Relaxed structures: AlP/Al0.4375Ga0.5625P on Al0.5625Ga0.4375P(001)

Each layer is strained to the substrate's lattice, and an alloy is one quasirandom cell.

Bulk Al0.4375Ga0.5625P, strained in its (001) plane (7 Al, 9 Ga and 16 P atoms), relaxed in r2SCAN+rVV10:
32
Lattice="7.7089 0 0 0 7.7089 0 0 0 10.8971" pbc="T T T"
Al -0.001 3.856 0.682
Ga 3.857 3.857 0.686
Ga 3.857 7.707 0.685
Al 7.708 7.707 0.682
P 5.782 -0.001 2.048
P 1.929 3.856 2.044
P 5.781 3.855 2.046
P 1.928 7.707 2.046
Al 1.93 1.929 3.407
Ga 5.778 1.929 3.407
Ga 1.93 5.78 3.407
Ga 5.778 5.78 3.407
P 3.855 1.928 4.769
P 7.707 1.928 4.766
P 3.855 5.781 4.767
P 7.708 5.782 4.764
Ga 3.857 3.856 6.126
Ga 7.707 3.857 6.126
Ga 3.857 7.707 6.126
Al 7.707 7.708 6.127
P 1.929 0 7.488
P 1.929 3.855 7.488
P 5.78 3.855 7.491
P 5.78 7.708 7.491
Al 1.929 1.927 8.852
Al 5.78 1.927 8.855
Al 1.928 5.782 8.85
Ga 5.778 5.781 8.852
P 0 1.927 10.217
P 3.855 1.929 10.219
P 3.855 5.78 10.217
P 7.707 5.781 10.214

A superlattice of the two layers (34 Al, 14 Ga and 48 P atoms), relaxed in r2SCAN:
96
Lattice="7.7089 0 0 0 7.7089 0 0 0 32.7686" pbc="T T T"
Al 3.856 0 0.689
Al 7.708 0 0.686
Al 3.856 3.854 0.689
Al 7.708 3.854 0.686
P 1.927 0 2.054
P 1.927 3.855 2.054
P 5.782 3.856 2.056
P 5.782 7.708 2.056
Al 1.927 1.927 3.423
Al 5.782 1.927 3.423
Al 1.927 5.782 3.423
Al 5.782 5.782 3.425
P 0 1.927 4.792
P 3.854 1.927 4.792
P 0 5.782 4.793
P 3.854 5.782 4.792
Al 0 0 6.161
Al 3.854 0 6.161
Al 0 3.854 6.161
Al 3.854 3.854 6.16
P 1.927 0 7.529
P 5.782 0 7.529
P 1.927 3.854 7.529
P 5.782 3.854 7.529
Al 1.927 1.927 8.897
Al 5.782 1.927 8.897
Al 1.927 5.782 8.897
Al 5.782 5.782 8.897
P 0 1.927 10.267
P 3.854 1.927 10.265
P 0 5.782 10.267
P 3.854 5.782 10.265
Al 0 0 11.636
Al 3.854 0 11.634
Al 0 3.854 11.636
Al 3.854 3.854 11.634
P 1.929 0 13.003
P 5.78 0.001 13.002
P 1.929 3.854 13.004
P 5.78 3.854 13.003
Al 1.928 1.927 14.372
Al 5.781 1.927 14.372
Al 1.927 5.782 14.371
Al 5.781 5.782 14.369
P 0 1.927 15.738
P 3.855 1.927 15.737
P 3.856 5.782 15.735
P 7.707 5.782 15.735
Al 0.001 3.856 17.1
Ga 3.856 3.856 17.103
Al 0.001 7.707 17.101
Ga 3.856 7.707 17.104
P 1.927 0.001 18.466
P 5.783 0 18.465
P 1.928 3.854 18.464
P 5.782 3.854 18.463
Al 1.929 1.929 19.827
Ga 5.777 1.929 19.827
Ga 1.93 5.78 19.826
Ga 5.778 5.78 19.826
P 3.855 1.928 21.189
P 7.707 1.927 21.187
P -0.001 5.783 21.185
P 3.855 5.781 21.187
Al 7.708 -0.001 22.549
Ga 3.857 3.856 22.548
Ga 7.706 3.857 22.547
Ga 3.858 7.707 22.547
P 1.929 0 23.911
P 5.781 0 23.913
P 1.929 3.855 23.911
P 5.78 3.854 23.913
Al 1.929 1.927 25.274
Al 5.78 1.927 25.277
Al 1.927 5.782 25.272
Ga 5.776 5.78 25.273
P 0 1.927 26.638
P 3.854 1.929 26.64
P 3.853 5.78 26.638
P 7.707 5.781 26.635
Al 0 3.857 28
Ga 3.857 3.857 28.005
Al 0 7.707 28
Ga 3.857 7.707 28.003
P 5.783 -0.001 29.364
P 1.927 3.855 29.363
P 5.783 3.855 29.365
P 1.927 7.708 29.363
Al 1.93 1.927 30.726
Ga 5.778 1.927 30.727
Ga 1.93 5.781 30.727
Ga 5.778 5.782 30.728
P 0.001 1.927 32.089
P 3.853 1.927 32.094
P 0 5.782 32.091
P 3.854 5.782 32.095
